Relaxed crystal structures

LuIn(BO3)2 (R-3), relaxed in r2SCAN:
{"group": "R-3", "cell": {"a": 4.879, "c": 15.887}, "sites": [["In", "3a", 0, 0, 0], ["Lu", "3b", 0, 0, 0.5], ["B", "6c", 0, 0, 0.2535], ["O", "18f", 0.2846, 0.0051, 0.2521]]}
